Relaxed structures: R-3m Sb(01-15) on I4mm BaSrTi2O6(110) [perovskite (100)]

3 cells of Sb(01-15) on 3 of BaSrTi2O6(110), with [12-3-1] along [1-10]; the film is strained by +3.6% and −4.5% in the plane and −0.3% along its normal. The learned potential PET-MAD placed the film on the substrate, for up to three pairs of terminations. DFT then relaxed up to 6 Å on each side of the interface, with the rest of the substrate held and the rest of the film rigid, and the same atoms of each slab alone.

The interface (Ba15O90Sb36Sr15Ti30), relaxed in r2SCAN+rVV10:
186
Lattice="5.5627 5.5914 0 -11.2119 5.5914 0 0 0 44.8" pbc="T T F"
O -1.54 1.434 6.968
O 1.283 1.476 6.975
O -7.153 4.243 6.981
O -4.326 4.208 6.963
O -1.562 4.243 6.981
O 1.266 4.208 6.963
O 4.03 4.243 6.981
O -7.16 7.026 6.968
O -1.569 7.026 6.968
O -4.337 7.067 6.975
O 1.254 7.067 6.975
O -4.354 9.8 6.963
Ti -5.534 2.826 7.079
Ti 0.057 2.826 7.079
Ti -8.352 5.622 7.081
Ti -2.761 5.622 7.081
Ti 2.831 5.622 7.081
Ti -5.563 8.417 7.079
Sr -2.791 2.828 8.803
Sr 2.8 2.828 8.803
Sr -2.82 8.42 8.803
Ba -0.007 0.033 8.882
O -5.682 2.837 8.938
O -0.091 2.837 8.938
O -8.48 5.633 8.94
Ba -5.628 5.625 8.882
O -2.889 5.633 8.94
Ba -0.036 5.625 8.882
O 2.703 5.633 8.94
O -5.711 8.428 8.938
O -1.488 1.436 10.905
O 1.296 1.448 10.923
Ti -5.558 2.813 10.932
Ti 0.034 2.813 10.932
O -4.3 4.233 10.921
O 1.292 4.233 10.921
O -7.094 4.256 10.911
O -1.503 4.256 10.911
O 4.089 4.256 10.911
Ti -8.366 5.61 10.932
Ti -2.775 5.61 10.932
Ti 2.817 5.61 10.932
O -7.108 7.027 10.905
O -4.325 7.039 10.923
O -1.517 7.027 10.905
O 1.267 7.039 10.923
Ti -5.586 8.404 10.932
O -4.329 9.825 10.921
Sr -0.007 0.007 12.877
Ba -2.834 2.819 12.877
Ba 2.758 2.819 12.877
O -5.655 2.852 12.877
O -0.064 2.852 12.877
O -8.472 5.64 12.877
Sr -5.627 5.598 12.877
O -2.881 5.64 12.877
Sr -0.036 5.598 12.877
O 2.711 5.64 12.877
O -5.684 8.443 12.877
Ba -2.863 8.411 12.877
O 1.331 1.457 14.849
Ti -5.605 2.794 14.849
Ti -0.013 2.795 14.849
O -4.268 4.246 14.844
O 1.324 4.246 14.844
O -7.071 4.253 14.849
O -1.479 4.253 14.849
O 4.112 4.253 14.849
Ti -8.415 5.59 14.849
Ti -2.823 5.59 14.849
Ti 2.768 5.59 14.849
O -4.289 7.048 14.849
O 1.302 7.049 14.849
Ti -5.633 8.386 14.849
O -4.297 9.837 14.844
O -1.458 1.45 14.854
O -7.078 7.042 14.854
O -1.487 7.042 14.854
Ba -0.024 0.024 16.821
O -5.662 2.845 16.821
Sr -2.817 2.803 16.821
O -0.071 2.845 16.821
Sr 2.774 2.803 16.821
O -8.465 5.647 16.821
Ba -5.644 5.615 16.821
O -2.874 5.647 16.821
Ba -0.053 5.615 16.821
O 2.718 5.647 16.821
O -5.691 8.436 16.821
Sr -2.846 8.394 16.821
O -1.458 1.45 18.788
O 1.331 1.457 18.793
Ti -5.605 2.794 18.793
Ti -0.013 2.795 18.793
O -4.268 4.246 18.798
O 1.324 4.246 18.798
O -7.071 4.253 18.793
O -1.479 4.253 18.793
O 4.112 4.253 18.793
Ti -8.415 5.59 18.793
Ti -2.823 5.59 18.793
Ti 2.768 5.59 18.793
O -7.078 7.042 18.788
O -4.289 7.048 18.793
O -1.487 7.042 18.788
O 1.302 7.049 18.793
Ti -5.633 8.386 18.793
O -4.297 9.837 18.798
Sr -0.024 0.036 20.735
O -5.651 2.836 20.744
Ba -2.844 2.829 20.733
O -0.069 2.841 20.744
Ba 2.745 2.83 20.731
O -8.462 5.644 20.741
Sr -5.641 5.605 20.736
O -2.877 5.638 20.748
Sr -0.052 5.617 20.743
O 2.719 5.638 20.749
Ba -2.866 8.419 20.731
O -5.678 8.434 20.756
O 1.337 1.44 22.738
O -7.052 4.245 22.734
O -4.262 4.236 22.747
O 1.323 4.238 22.734
O 4.142 4.238 22.743
O -4.288 9.834 22.731
O -1.462 1.442 22.767
Ti -5.651 2.832 22.793
Ti -0.051 2.859 22.787
O -1.461 4.247 22.75
Ti -8.464 5.632 22.777
Ti -2.865 5.642 22.785
Ti 2.727 5.645 22.786
O -7.067 7.048 22.756
O -4.277 7.032 22.75
O -1.48 7.028 22.753
O 1.314 7.022 22.768
Ti -5.681 8.438 22.761
Sr -2.86 2.88 24.436
Sr 2.726 2.852 24.442
Sr -2.892 8.436 24.454
Ba -0.027 0.065 24.673
O -5.668 2.834 24.668
O -0.049 2.852 24.674
O -8.465 5.632 24.658
Ba -5.7 5.642 24.658
O -2.868 5.625 24.684
O 2.72 5.561 24.675
O -5.633 8.451 24.7
Ba -0.076 5.64 24.751
Sb -6.29 8.517 27.582
Sb 3.071 6.689 27.671
Sb -4.274 4.776 27.752
Sb -3.67 7.522 28.236
Sb -1.689 3.774 28.348
Sb -11.133 5.613 28.352
Sb 1.417 3.284 29.475
Sb -7.918 5.172 29.467
Sb -0.497 7.033 29.478
Sb -5.412 4.125 30.31
Sb 2.014 5.987 30.279
Sb -7.274 7.854 30.261
Sb -4.233 7.248 31.15
Sb -2.342 3.503 31.218
Sb 5.064 5.348 31.243
Sb 0.213 2.475 31.978
Sb -1.689 6.22 31.972
Sb -3.563 9.941 31.96
Sb -6.204 3.516 33.429
Sb 1.241 5.38 33.429
Sb -8.087 7.244 33.429
Sb -3.632 2.504 34.21
Sb 3.814 4.368 34.21
Sb -5.515 6.231 34.21
Sb -0.572 1.916 35.229
Sb -2.455 5.643 35.229
Sb -4.338 9.371 35.229
Sb 0.101 4.625 35.977
Sb -9.227 6.489 35.977
Sb -1.782 8.353 35.977
Sb -4.192 2.229 37.103
Sb 3.254 4.093 37.103
Sb -6.075 5.957 37.103
Sb -1.617 1.193 37.806
Sb -3.5 4.921 37.806
Sb -5.383 8.648 37.806

The strained slab of R-3m Sb(01-15) alone (Sb36), relaxed in r2SCAN+rVV10:
36
Lattice="5.5627 5.5914 0 -11.2119 5.5914 0 0 0 24" pbc="T T F"
Sb -4.367 4.87 6.907
Sb 3.079 6.736 6.91
Sb -6.248 8.597 6.91
Sb 0.08 0.099 7.614
Sb -1.803 3.829 7.614
Sb -3.684 7.553 7.614
Sb 1.379 3.318 8.72
Sb -7.948 5.181 8.719
Sb -0.502 7.046 8.719
Sb -5.427 4.149 9.494
Sb 2.018 6.012 9.495
Sb -7.312 7.876 9.495
Sb -2.366 3.539 10.49
Sb 5.079 5.403 10.491
Sb -4.25 7.267 10.49
Sb 0.21 2.524 11.226
Sb -1.673 6.252 11.225
Sb -3.557 9.98 11.226
Sb -6.163 3.548 12.704
Sb 1.283 5.412 12.704
Sb -8.046 7.276 12.704
Sb -3.591 2.535 13.485
Sb 3.855 4.399 13.485
Sb -5.474 6.263 13.485
Sb -0.531 1.947 14.504
Sb -2.414 5.675 14.504
Sb -4.297 9.403 14.504
Sb 0.142 4.657 15.252
Sb -9.186 6.521 15.252
Sb -1.741 8.384 15.252
Sb -4.151 2.261 16.378
Sb 3.295 4.124 16.378
Sb -6.034 5.988 16.378
Sb -1.576 1.225 17.081
Sb -3.459 4.952 17.081
Sb -5.342 8.68 17.081
